Relaxed structures: AgIn with Pt on 2 of 10 Ag sites

The cell and atoms relaxed within their starting symmetry. The learned potential PET-MAD chose the sites of any additives.

The crystal (Ag8In10Pt2), relaxed in r2SCAN:
{"group": "P-1", "cell": {"a": 7.368, "b": 7.542, "c": 7.717, "alpha": 75.53, "beta": 86.35, "gamma": 85.74}, "sites": [["Ag", "2i", 0.1524, 0.9932, 0.3342], ["Ag", "2i", 0.197, 0.8304, 0.7181], ["Ag", "2i", 0.3035, 0.2051, 0.7535], ["Ag", "2i", 0.4796, 0.5422, 0.8127], ["In", "1a", 0, 0, 0], ["In", "1f", 0.5, 0, 0.5], ["In", "2i", 0.0848, 0.3163, 0.4544], ["In", "2i", 0.1668, 0.369, 0.0455], ["In", "2i", 0.3559, 0.6448, 0.4507], ["In", "2i", 0.4042, 0.8299, 0.0089], ["Pt", "2i", 0.0909, 0.6587, 0.2108]]}
